Relaxed structures: Pm-3m ScPd3(100) on Fm-3m Cu(100)

5 cells of ScPd3(100) on 13 of Cu(100), with [02-1] along [015]; the film is strained by +2.6% and +2.6% in the plane and −2.8% along its normal. The learned potential PET-MAD placed the film on the substrate, for up to three pairs of terminations. DFT then relaxed up to 6 Å on each side of the interface, with the rest of the substrate held and the rest of the film rigid, and the same atoms of each slab alone.

The interface (91 Cu, 45 Pd and 15 Sc atoms), relaxed in r2SCAN+rVV10:
151
Lattice="-7.5718 -5.0479 0 5.0479 -7.5718 0 0 0 35.84" pbc="T T F"
Cu -2.524 -10.097 6.824
Cu 0 -10.097 6.824
Cu -5.048 -7.573 6.824
Cu -2.524 -7.573 6.824
Cu 0 -7.573 6.824
Cu 2.524 -7.573 6.824
Cu -5.048 -5.049 6.824
Cu -2.524 -5.049 6.824
Cu 0 -5.049 6.824
Cu 2.524 -5.049 6.824
Cu -2.524 -2.525 6.824
Cu 0 -2.525 6.824
Cu 0 -0.001 6.824
Cu -1.263 -11.359 8.542
Cu -3.787 -8.835 8.542
Cu -1.263 -8.835 8.542
Cu 1.261 -8.835 8.542
Cu -6.31 -6.311 8.542
Cu -3.787 -6.311 8.542
Cu -1.263 -6.311 8.542
Cu 1.261 -6.311 8.542
Cu 3.785 -6.311 8.542
Cu -3.787 -3.787 8.542
Cu -1.263 -3.787 8.542
Cu 1.261 -3.787 8.542
Cu -1.263 -1.263 8.542
Cu -2.523 -10.095 10.319
Cu 0.001 -10.095 10.319
Cu -5.047 -7.571 10.319
Cu -2.523 -7.571 10.319
Cu 0.001 -7.571 10.319
Cu 2.525 -7.571 10.319
Cu -7.571 -5.047 10.319
Cu -5.047 -5.047 10.319
Cu -2.523 -5.047 10.319
Cu 0.001 -5.047 10.319
Cu 2.525 -5.047 10.319
Cu -2.523 -2.523 10.319
Cu 0.001 -2.523 10.319
Cu -1.262 -11.358 12.073
Cu -3.786 -8.834 12.073
Cu -1.262 -8.834 12.073
Cu 1.262 -8.834 12.073
Cu -6.31 -6.31 12.073
Cu -3.786 -6.31 12.073
Cu -1.262 -6.31 12.073
Cu 1.262 -6.31 12.073
Cu 3.786 -6.31 12.073
Cu -3.786 -3.786 12.073
Cu -1.262 -3.786 12.073
Cu 1.262 -3.786 12.073
Cu -1.262 -1.262 12.073
Cu -2.546 -7.595 13.846
Cu -0.013 -7.606 13.837
Cu 2.548 -7.593 13.846
Cu -5.028 -7.548 13.847
Cu 2.558 -5.061 13.838
Cu -2.559 -5.034 13.836
Cu 0.002 -5.047 13.837
Cu -2.547 -2.503 13.847
Cu 0.015 -2.488 13.838
Cu -2.512 -10.123 13.876
Cu -0.028 -10.11 13.874
Cu -7.546 -5.034 13.877
Cu -5.064 -5.022 13.876
Cu 1.284 -6.367 15.524
Cu -1.317 -6.328 15.518
Cu 1.319 -3.764 15.526
Cu -1.279 -3.731 15.521
Cu -3.769 -8.879 15.636
Cu 1.216 -8.854 15.633
Cu -3.808 -6.263 15.634
Cu -1.216 -1.243 15.637
Cu -1.307 -8.857 15.663
Cu 3.808 -6.354 15.671
Cu -6.268 -6.283 15.672
Cu -3.814 -3.743 15.665
Cu -1.265 -11.357 15.782
Cu 0 -5.049 17.064
Cu -0.113 -7.447 17.336
Cu 2.398 -5.164 17.347
Cu -2.399 -4.937 17.337
Cu 0.114 -2.65 17.349
Cu -4.993 -7.636 17.379
Cu 2.451 -7.633 17.381
Cu -2.571 -7.498 17.367
Cu -2.458 -2.484 17.365
Cu -2.679 -10.141 17.56
Cu -0.061 -9.939 17.559
Cu -4.899 -4.986 17.565
Cu 0.047 -0.146 17.566
Pd -1.274 -11.342 19.468
Pd -4.652 -9.143 19.506
Pd 0.919 -7.966 19.507
Pd -2.976 -5.976 19.493
Pd -0.962 -2.068 19.491
Sc -0.021 -5.028 19.617
Sc -1.862 -8.589 19.684
Sc 3.542 -6.865 19.683
Sc -5.753 -6.524 19.682
Sc -3.572 -3.184 19.683
Pd -1.001 -6.789 21.411
Pd 1.741 -6.005 21.415
Pd -1.781 -4.049 21.41
Pd 0.955 -3.267 21.414
Pd -3.012 -10.286 21.497
Pd -0.228 -9.605 21.495
Pd 2.506 -8.814 21.547
Pd -3.806 -7.553 21.547
Pd -4.594 -4.819 21.494
Pd 0.191 -0.452 21.497
Pd -1.28 -11.338 23.413
Pd 0.727 -7.78 23.393
Pd -2.771 -5.774 23.393
Sc -0.02 -5.028 23.444
Pd 2.732 -4.282 23.394
Pd -0.766 -2.277 23.394
Sc -2.03 -8.548 23.46
Sc 3.501 -7.039 23.46
Sc -5.58 -6.555 23.459
Sc -3.54 -3.018 23.459
Pd -3.048 -10.329 25.304
Pd -0.272 -9.571 25.304
Pd 2.505 -8.814 25.304
Pd -3.806 -7.552 25.304
Pd -1.029 -6.795 25.304
Pd 1.747 -6.037 25.304
Pd -4.562 -4.776 25.304
Pd -1.787 -4.018 25.304
Pd 0.99 -3.262 25.304
Pd 0.232 -0.484 25.304
Pd -1.28 -11.337 27.203
Pd 0.739 -7.804 27.203
Pd -2.795 -5.785 27.203
Pd 2.758 -4.27 27.203
Pd -0.776 -2.251 27.203
Sc -2.035 -8.56 27.285
Sc 3.518 -7.046 27.285
Sc -5.568 -6.541 27.285
Sc -0.016 -5.027 27.285
Sc -3.549 -3.008 27.285
Pd -3.046 -10.327 29.062
Pd -0.27 -9.57 29.062
Pd 2.506 -8.813 29.062
Pd -3.803 -7.551 29.062
Pd -1.027 -6.793 29.062
Pd 1.749 -6.036 29.062
Pd -4.561 -4.774 29.062
Pd -1.784 -4.017 29.062
Pd 0.992 -3.26 29.062
Pd 0.235 -0.484 29.062

The strained slab of Pm-3m ScPd3(100) alone (45 Pd and 15 Sc atoms), relaxed in r2SCAN+rVV10:
60
Lattice="-7.5718 -5.0479 0 5.0479 -7.5718 0 0 0 23.04" pbc="T T F"
Pd -1.286 -11.338 6.789
Pd 0.733 -7.805 6.789
Pd -2.8 -5.785 6.789
Pd 2.752 -4.271 6.789
Pd -0.781 -2.252 6.789
Sc -2.043 -8.562 6.873
Sc 3.51 -7.047 6.873
Sc -5.577 -6.543 6.873
Sc -0.024 -5.028 6.873
Sc -3.558 -3.009 6.873
Pd -3.053 -10.328 8.643
Pd -0.277 -9.571 8.643
Pd 2.5 -8.814 8.643
Pd -3.81 -7.552 8.643
Pd -1.034 -6.795 8.643
Pd 1.742 -6.038 8.643
Pd -4.567 -4.776 8.643
Pd -1.791 -4.019 8.643
Pd 0.985 -3.261 8.643
Pd 0.228 -0.485 8.643
Pd -1.286 -11.338 10.588
Sc -2.043 -8.562 10.642
Pd 0.733 -7.805 10.588
Sc 3.509 -7.047 10.642
Sc -5.577 -6.543 10.642
Pd -2.801 -5.785 10.588
Sc -0.024 -5.028 10.642
Pd 2.752 -4.271 10.588
Sc -3.558 -3.009 10.642
Pd -0.781 -2.252 10.588
Pd -3.053 -10.329 12.492
Pd -0.278 -9.571 12.492
Pd 2.499 -8.815 12.492
Pd -3.811 -7.552 12.492
Pd -1.034 -6.796 12.492
Pd 1.741 -6.038 12.492
Pd -4.568 -4.777 12.492
Pd -1.792 -4.018 12.492
Pd 0.985 -3.262 12.492
Pd 0.227 -0.485 12.492
Pd -1.286 -11.338 14.391
Pd 0.733 -7.804 14.391
Pd -2.8 -5.785 14.391
Pd 2.752 -4.271 14.391
Pd -0.781 -2.252 14.391
Sc -2.04 -8.561 14.473
Sc 3.512 -7.047 14.473
Sc -5.574 -6.542 14.473
Sc -0.021 -5.027 14.473
Sc -3.555 -3.008 14.473
Pd -3.052 -10.327 16.25
Pd -0.275 -9.57 16.25
Pd 2.501 -8.813 16.25
Pd -3.809 -7.551 16.25
Pd -1.032 -6.794 16.25
Pd 1.744 -6.037 16.25
Pd -4.566 -4.775 16.25
Pd -1.79 -4.018 16.25
Pd 0.987 -3.26 16.25
Pd 0.23 -0.484 16.25

The interface (91 Cu, 45 Pd and 15 Sc atoms), relaxed in r2SCAN+rVV10:
151
Lattice="-7.5718 -5.0479 0 5.0479 -7.5718 0 0 0 35.84" pbc="T T F"
Cu -2.524 -10.097 6.869
Cu 0 -10.097 6.869
Cu -5.048 -7.573 6.869
Cu -2.524 -7.573 6.869
Cu 0 -7.573 6.869
Cu 2.524 -7.573 6.869
Cu -5.048 -5.049 6.869
Cu -2.524 -5.049 6.869
Cu 0 -5.049 6.869
Cu 2.524 -5.049 6.869
Cu -2.524 -2.525 6.869
Cu 0 -2.525 6.869
Cu 0 -0.001 6.869
Cu -1.263 -11.359 8.587
Cu -3.787 -8.835 8.587
Cu -1.263 -8.835 8.587
Cu 1.261 -8.835 8.587
Cu -6.31 -6.311 8.587
Cu -3.787 -6.311 8.587
Cu -1.263 -6.311 8.587
Cu 1.261 -6.311 8.587
Cu 3.785 -6.311 8.587
Cu -3.787 -3.787 8.587
Cu -1.263 -3.787 8.587
Cu 1.261 -3.787 8.587
Cu -1.263 -1.263 8.587
Cu -2.523 -10.095 10.365
Cu 0.001 -10.095 10.365
Cu -5.047 -7.571 10.365
Cu -2.523 -7.571 10.365
Cu 0.001 -7.571 10.365
Cu 2.525 -7.571 10.365
Cu -7.571 -5.047 10.365
Cu -5.047 -5.047 10.365
Cu -2.523 -5.047 10.365
Cu 0.001 -5.047 10.365
Cu 2.525 -5.047 10.365
Cu -2.523 -2.523 10.365
Cu 0.001 -2.523 10.365
Cu -1.262 -11.358 12.119
Cu -3.786 -8.834 12.119
Cu -1.262 -8.834 12.119
Cu 1.262 -8.834 12.119
Cu -6.31 -6.31 12.119
Cu -3.786 -6.31 12.119
Cu -1.262 -6.31 12.119
Cu 1.262 -6.31 12.119
Cu 3.786 -6.31 12.119
Cu -3.786 -3.786 12.119
Cu -1.262 -3.786 12.119
Cu 1.262 -3.786 12.119
Cu -1.262 -1.262 12.119
Cu -2.561 -10.078 13.876
Cu 0.005 -10.097 13.877
Cu -5.077 -7.59 13.915
Cu -2.546 -7.548 13.892
Cu 0.021 -7.537 13.883
Cu 2.538 -7.547 13.892
Cu -5.064 -5.08 13.882
Cu -2.496 -5.068 13.894
Cu 0.025 -5.027 13.92
Cu 2.506 -5.02 13.921
Cu 0.011 -2.553 13.925
Cu -2.485 -2.542 13.88
Cu -0.02 -0.028 13.887
Cu -1.323 -11.365 15.55
Cu -1.265 -8.777 15.559
Cu 1.324 -8.833 15.567
Cu -3.765 -3.846 15.571
Cu -3.816 -8.786 15.71
Cu -6.357 -6.344 15.714
Cu -3.84 -6.325 15.668
Cu -1.202 -6.293 15.677
Cu 1.298 -6.27 15.725
Cu 3.766 -6.261 15.666
Cu -1.232 -3.832 15.738
Cu -1.252 -1.305 15.677
Cu 1.259 -3.782 15.851
Cu -0.001 -10.111 17.111
Cu -2.592 -12.513 17.383
Cu -2.392 -9.969 17.364
Cu 0.151 -7.724 17.398
Cu 2.579 -7.644 17.381
Cu -2.429 -7.523 17.367
Cu -2.616 -5.137 17.399
Cu -5.202 -4.919 17.368
Cu -2.658 -2.663 17.41
Cu -5.09 -7.378 17.61
Cu 0.051 -5.225 17.636
Cu 2.714 -4.962 17.612
Cu -0.18 -2.551 17.614
Pd 1.809 -6.484 19.43
Pd -6.855 -6.037 19.439
Pd -1.512 -4.277 19.438
Pd 1.263 -3.739 19.413
Pd -2.905 -10.982 19.506
Pd -0.018 -9.999 19.499
Pd -3.543 -8.194 19.466
Pd -0.933 -7.141 19.483
Pd -4.143 -5.297 19.512
Pd -2.152 -1.519 19.506
Sc -1.779 -9.061 21.33
Pd 0.972 -8.236 21.347
Pd -6.034 -4.238 21.34
Sc -3.284 -3.412 21.322
Sc 3.785 -7.51 21.41
Sc -5.246 -7.035 21.356
Pd -2.527 -6.239 21.425
Sc 0.192 -5.455 21.356
Pd 2.971 -4.777 21.371
Pd -0.456 -2.673 21.371
Pd -2.777 -10.792 23.272
Pd -0.006 -10.027 23.268
Pd -3.535 -8.03 23.278
Pd -0.763 -7.261 23.284
Pd 1.994 -6.499 23.287
Pd -4.297 -5.22 23.28
Pd -1.524 -4.453 23.278
Pd 1.257 -3.72 23.286
Pd -2.28 -1.693 23.271
Pd 0.522 -0.938 23.284
Sc -1.773 -9.019 25.165
Pd 1.005 -8.26 25.192
Sc 3.78 -7.504 25.165
Sc -5.306 -7 25.165
Pd -2.529 -6.241 25.192
Sc 0.246 -5.485 25.165
Pd 3.024 -4.727 25.192
Pd -6.062 -4.222 25.192
Sc -3.287 -3.466 25.165
Pd -0.509 -2.707 25.192
Pd -2.781 -10.786 27.138
Pd -0.006 -10.028 27.137
Pd -3.539 -8.008 27.137
Pd -0.762 -7.253 27.138
Pd 2.013 -6.494 27.137
Pd -4.295 -5.233 27.138
Pd -1.52 -4.475 27.137
Pd 1.257 -3.719 27.138
Pd -2.276 -1.7 27.138
Pd 0.499 -0.941 27.137
Sc -1.771 -9.017 28.97
Pd 1.005 -8.262 28.997
Sc 3.781 -7.503 28.97
Sc -5.305 -6.998 28.97
Pd -2.529 -6.243 28.997
Sc 0.248 -5.484 28.97
Pd 3.024 -4.729 28.997
Pd -6.062 -4.224 28.997
Sc -3.286 -3.465 28.97
Pd -0.51 -2.71 28.997

The strained slab of Pm-3m ScPd3(100) alone (45 Pd and 15 Sc atoms), relaxed in r2SCAN+rVV10:
60
Lattice="-7.5718 -5.0479 0 5.0479 -7.5718 0 0 0 23.04" pbc="T T F"
Pd -2.783 -10.783 6.799
Pd -0.006 -10.026 6.799
Pd -3.54 -8.007 6.799
Pd -0.764 -7.25 6.799
Pd 2.013 -6.492 6.799
Pd -4.297 -5.23 6.799
Pd -1.521 -4.473 6.799
Pd 1.256 -3.716 6.799
Pd -2.278 -1.697 6.799
Pd 0.498 -0.94 6.799
Sc -1.773 -9.017 8.581
Sc 3.779 -7.503 8.581
Sc -5.307 -6.998 8.581
Sc 0.246 -5.483 8.581
Sc -3.288 -3.464 8.581
Pd 1.003 -8.259 8.658
Pd -2.53 -6.24 8.658
Pd 3.022 -4.726 8.658
Pd -6.064 -4.221 8.658
Pd -0.511 -2.707 8.658
Pd -2.783 -10.783 10.554
Pd -0.006 -10.026 10.554
Pd -3.54 -8.007 10.554
Pd -0.764 -7.25 10.554
Pd 2.013 -6.492 10.554
Pd -4.297 -5.231 10.554
Pd -1.521 -4.473 10.554
Pd 1.256 -3.716 10.554
Pd -2.278 -1.697 10.554
Pd 0.498 -0.94 10.554
Sc -1.774 -9.018 12.419
Pd 1.004 -8.259 12.445
Sc 3.779 -7.503 12.419
Sc -5.308 -6.998 12.419
Pd -2.53 -6.24 12.445
Sc 0.245 -5.484 12.419
Pd 3.023 -4.725 12.445
Pd -6.063 -4.221 12.445
Sc -3.288 -3.465 12.419
Pd -0.511 -2.706 12.445
Pd -2.782 -10.785 14.391
Pd -0.007 -10.026 14.39
Pd -3.54 -8.007 14.39
Pd -0.763 -7.251 14.391
Pd 2.012 -6.493 14.39
Pd -4.296 -5.232 14.391
Pd -1.521 -4.474 14.39
Pd 1.256 -3.718 14.391
Pd -2.277 -1.699 14.391
Pd 0.498 -0.94 14.39
Sc -1.772 -9.016 16.223
Sc 3.78 -7.502 16.223
Sc -5.306 -6.997 16.223
Sc 0.247 -5.482 16.223
Sc -3.287 -3.463 16.223
Pd 1.003 -8.261 16.251
Pd -2.53 -6.242 16.251
Pd 3.022 -4.728 16.251
Pd -6.064 -4.223 16.251
Pd -0.511 -2.709 16.251
